Relaxed structures: Fm-3m Pt(111) on Pm-3m YZn(111)

3 cells of Pt(111) on 1 of YZn(111), with [11-2] along [10-1]; the film is strained by +4.2% and +4.2% in the plane and −4.8% along its normal. The learned potential PET-MAD placed the film on the substrate, for up to three pairs of terminations. DFT then relaxed up to 6 Å on each side of the interface, with the rest of the substrate held and the rest of the film rigid, and the same atoms of each slab alone.

The interface (Pt18Y6Zn6), relaxed in r2SCAN+rVV10:
30
Lattice="5.0246 0 0 -2.5123 4.3514 0 0 0 36" pbc="T T F"
Zn 0 2.901 6.571
Y 2.513 1.448 7.225
Zn 2.51 4.349 8.144
Y -0.001 2.898 9.32
Zn 2.514 1.452 10.31
Y 0 0 11.335
Zn 0 2.9 12.431
Y 2.509 1.452 13.381
Zn 5.018 0.003 14.325
Y -0.005 2.903 15.572
Zn 2.505 1.452 16.313
Y -2.496 4.341 17.318
Pt -1.25 2.188 18.486
Pt 0.06 4.319 18.474
Pt 1.255 2.115 18.638
Pt 0.026 0.011 20.749
Pt 2.57 1.434 20.881
Pt -0.008 2.925 20.866
Pt -0.807 1.438 23.021
Pt 1.696 2.908 23.007
Pt -0.833 4.346 23.019
Pt 0.859 1.45 25.138
Pt -1.653 2.9 25.138
Pt 0.859 4.351 25.138
Pt 0.022 0.002 27.275
Pt 2.535 1.452 27.275
Pt 0.022 2.902 27.275
Pt 1.698 0.004 29.445
Pt -0.814 1.455 29.445
Pt 1.698 2.905 29.445

The strained slab of Fm-3m Pt(111) alone (Pt18), relaxed in r2SCAN+rVV10:
18
Lattice="5.0246 0 0 -2.5123 4.3514 0 0 0 24" pbc="T T F"
Pt 0.844 1.429 6.652
Pt 3.356 2.88 6.652
Pt 0.844 4.33 6.652
Pt 2.524 1.44 8.822
Pt 0.012 2.891 8.822
Pt -2.501 4.341 8.822
Pt -0.821 1.449 10.946
Pt 1.691 2.899 10.946
Pt -0.821 4.35 10.946
Pt 0.853 1.447 13.074
Pt -1.659 2.898 13.074
Pt 0.853 4.348 13.074
Pt 2.529 1.45 15.211
Pt 0.017 2.9 15.211
Pt -2.496 4.351 15.211
Pt 1.692 0.002 17.381
Pt -0.82 1.452 17.381
Pt 1.692 2.903 17.381

The interface (Pt18Y6Zn6), relaxed in r2SCAN+rVV10:
30
Lattice="5.0246 0 0 -2.5123 4.3514 0 0 0 38.4" pbc="T T F"
Y 2.509 4.349 7.402
Zn -0.001 2.898 8.285
Y 2.515 1.448 9.335
Zn 0.002 0 10.361
Y -0.001 2.899 11.408
Zn 2.512 1.45 12.414
Y 2.509 4.349 13.421
Zn 0.009 2.89 14.494
Y 2.511 1.445 15.387
Zn 2.507 4.351 16.488
Y -0.005 2.891 17.853
Zn 2.504 1.439 18.281
Pt 0.807 1.393 20.148
Pt 3.312 2.93 20.147
Pt 0.878 4.344 20.15
Pt 2.504 1.439 22.382
Pt -0.011 2.89 22.363
Pt 2.501 4.341 22.404
Pt 4.176 1.451 24.543
Pt 1.655 2.881 24.541
Pt -0.837 4.337 24.542
Pt 0.829 1.444 26.664
Pt 3.342 2.894 26.664
Pt 0.829 4.344 26.664
Pt 2.505 1.446 28.802
Pt -0.007 2.896 28.802
Pt 2.505 4.347 28.802
Pt 4.181 1.448 30.972
Pt 1.668 2.899 30.972
Pt -0.844 4.349 30.972
